Relaxed surfaces of PrB2Ir4Hg2 (P-31m)

Miller indices refer to the conventional cell with roughly a = 5.7 Å, c = 16.0 Å. A slab's termination, or an adsorbate's site, needn't be the most stable one. Unless it was free, the lattice is the bulk crystal's, which may come from another functional.

A (20-23) slab (30 B, 30 Hg, 60 Ir and 15 Pr atoms), relaxed in r2SCAN with the first 88 atoms held:
135
Lattice="5.675 0 0 2.8375 35.3111 0 0 0 31.6027" pbc="T T F"
B 2.838 13.893 12.1
Hg 0.996 6.364 12.246
Ir 4.264 12.242 12.228
Ir 5.66 29.892 12.24
B 5.675 10.478 12.333
Ir 1.426 12.231 12.252
Ir 2.829 18.477 12.403
Pr 2.838 31.207 12.844
Hg 6.596 23.66 13.03
B 5.675 27.792 13.078
Ir 5.684 8.626 13.285
Ir 4.252 26.285 13.278
Ir 7.089 26.278 13.292
Ir 1.411 14.871 13.436
B 2.838 16.624 13.355
Hg 1.841 20.738 13.442
Ir 5.69 32.521 13.448
Ir 4.249 14.86 13.46
B 5.675 13.209 13.588
Hg 3.758 5.699 13.695
Pr 2.838 9.463 13.67
Hg 4.754 2.722 14.226
B 5.675 30.523 14.333
Pr 2.838 34.269 14.251
Ir 5.66 11.211 14.473
Hg 3.834 22.994 14.479
Ir 4.264 28.861 14.485
Ir 7.101 28.872 14.461
Ir 1.423 17.447 14.643
Ir 4.261 17.454 14.629
B 2.838 27.108 14.566
Ir 5.666 35.106 14.636
B 5.675 15.94 14.843
Hg 4.754 20.072 14.891
Pr 2.838 12.525 15.077
Hg 0.921 4.978 15.262
B 5.675 9.11 15.31
Ir 1.414 7.597 15.525
Ir 4.252 7.603 15.511
Ir 2.846 25.256 15.518
B 5.675 33.254 15.587
Hg 1.841 2.057 15.675
Ir 5.69 13.84 15.681
Ir 4.249 31.501 15.669
Ir 7.086 31.49 15.693
B 2.838 29.839 15.821
Hg 6.596 22.328 15.928
Pr 5.675 26.093 15.903
Pr 2.838 15.587 16.484
Hg 1.917 19.352 16.459
B 5.675 11.841 16.565
Hg 3.834 4.312 16.712
Ir 1.426 10.19 16.694
Ir 4.264 10.179 16.718
Ir 2.822 27.84 16.706
B 2.838 8.426 16.799
Ir 5.666 16.424 16.869
Ir 4.261 34.077 16.876
Ir 7.098 34.083 16.862
Hg 4.754 1.391 17.124
B 2.838 32.57 17.076
Pr 5.675 29.155 17.31
Hg 3.758 21.608 17.495
B 2.838 25.74 17.543
Ir 7.089 24.233 17.744
Ir 2.846 6.574 17.751
B 5.675 14.572 17.82
Ir 4.252 24.226 17.758
Ir 1.411 12.808 17.926
Ir 4.249 12.819 17.902
Hg 4.679 18.686 17.908
Ir 2.853 30.469 17.914
Pr 5.675 7.411 18.136
B 2.838 11.157 18.054
Hg 0.921 3.646 18.161
Hg 1.917 0.67 18.692
Pr 5.675 32.217 18.717
B 2.838 28.471 18.798
Ir 2.822 9.159 18.939
Ir 4.264 26.82 18.927
B 5.675 25.056 19.032
Ir 7.101 26.809 18.951
Ir 1.423 15.402 19.094
Ir 4.261 15.395 19.108
Ir 2.829 33.054 19.101
B 2.838 13.888 19.309
Hg 1.917 18.02 19.357
Pr 5.675 10.473 19.543
Hg 3.712 8.738 7.668
Ir 2.871 11.036 8.825
Hg 6.238 7.787 9.174
Pr 5.71 11.373 9.211
Ir 2.785 13.296 10.09
Hg 6.781 25.216 10.143
B 2.84 11.226 10.819
Pr 5.661 14.545 10.766
Hg 3.505 7.075 10.9
Ir 1.441 9.654 11.054
Ir 4.247 9.67 11.057
Ir 5.737 27.591 11.084
Ir 2.857 15.933 11.341
Hg 3.875 20.877 11.265
Pr 2.9 27.964 11.419
Hg 3.828 24.056 11.542
Pr 5.684 17.881 12.138
B 2.837 7.03 19.802
Hg 3.768 2.905 19.913
B 5.676 27.928 19.922
Ir 4.224 5.546 20.027
Ir 1.434 5.56 19.972
B 2.823 31.17 20.024
Hg 4.744 0.109 20.074
Ir 2.848 11.783 20.123
Ir 4.266 29.427 20.098
Ir 7.075 29.443 20.096
Pr 5.683 13.513 20.947
B 5.676 6.51 20.951
Ir 4.275 8.148 21.111
B 2.837 9.758 21.051
Hg 4.998 17.097 21.123
Ir 1.408 8.146 21.151
Ir 2.855 14.369 21.321
B 5.665 30.591 21.259
Ir 4.205 31.931 21.295
Ir 7.097 31.968 21.27
Hg 5.481 34.258 21.872
B 5.672 9.233 22.188
B 2.827 12.489 22.247
Ir 1.401 10.743 22.324
Ir 4.262 10.722 22.326
Hg 2.087 16.705 22.435
B 5.664 11.912 23.472
Ir 4.202 13.234 23.539
Ir 1.429 13.272 23.506
Hg 5.403 15.644 23.886
